Orthorhombic TaFeNi2 from first principles

The starting structure is a guess, made by putting other elements into another crystal's structure, and relaxing or resizing it with learned potentials.

How was it computed?
We optimised the atoms and lattice with plane-wave r2SCAN in VASP, keeping the symmetry. For comparison we relaxed it with PBEsol (VASP) and the machine-learned potential PET-OMat-S.

Computing times, on virtual CPUs of a shared Intel Xeon server
Method | k-points | One run
r2SCAN (VASP) | 10×9×9 | not given
r2SCAN (GPAW) | 10×9×9 | 26 min on 8 CPUs
PBEsol (VASP) | 10×9×9 | not given
PET-OMat-S | n/a | under 1 s on 1 CPU
PBEsol+DMFT (w2dynamics) | 8×8×8 | not given
One run is the wall time to compute the 8-atom cell from scratch, at fixed geometry with those k-points, plus any analysis of its bands, orbitals and charges, which differs between methods. DMFT's k-points and times are for primitive cells, which can have fewer atoms, and one run covers its bands and all the iterations of its loop.

r2SCAN tends to overstate a metal's moments. Bulk TaFeNi2 was computed with parallel spins. At its relaxed geometry under PBEsol, one antiparallel start ends about 30 meV per magnetic atom higher, and no other order was tried. That test may not hold for r2SCAN, which finds much larger moments.

Where are the atoms?
The crystal is orthorhombic (Amm2). Its primitive cell in fractional coordinates:
a, b, c = 4.248, 5.191, 5.191 Å; α, β, γ = 58.92°, 90°, 90°
Fe 0 0.9912 0.4984
Fe 0 0.4984 0.9912
Ni 0 0.479 0.479
Ni 0.5 0.1638 0.1638
Ni 0.5 0.6445 0.1543
Ni 0.5 0.1543 0.6445
Ta 0 0.9971 0.9971
Ta 0.5 0.6455 0.6455

What does the calculation predict?
Property | Method and value
Formation energy (eV/atom) | r2SCAN gives −0.138, PBEsol gives −0.270, PET-OMat-S gives −0.241
Spin moment per atom (μB) | r2SCAN gives 0.37, PBEsol gives 0.21
Volume per atom (Å³) | r2SCAN gives 12.25, PBEsol gives 11.83, PET-OMat-S gives 12.28
Bulk modulus (GPa) | PET-OMat-S gives 200

It has no band gap in r2SCAN, and the states at the Fermi level are mainly Ni d and Fe d. Dynamical mean-field theory (PBEsol+DMFT in w2dynamics; U = 6.6 eV and J = 0.82 eV on Fe d; U = 8.5 eV and J = 0.93 eV on Ni d) describes the paramagnet at 600 K. Such results depend on U and J. The paramagnet is a Fermi liquid. It has a mass enhancement of 1.8 and unscreened d moments of up to 0.8 μB.

What is known of its stability?
At 0 K, PET-OMat-S finds no imaginary vibration in a supercell of 64 atoms. In r2SCAN another structure, of space group I4/mmm, lies 34 meV/atom lower.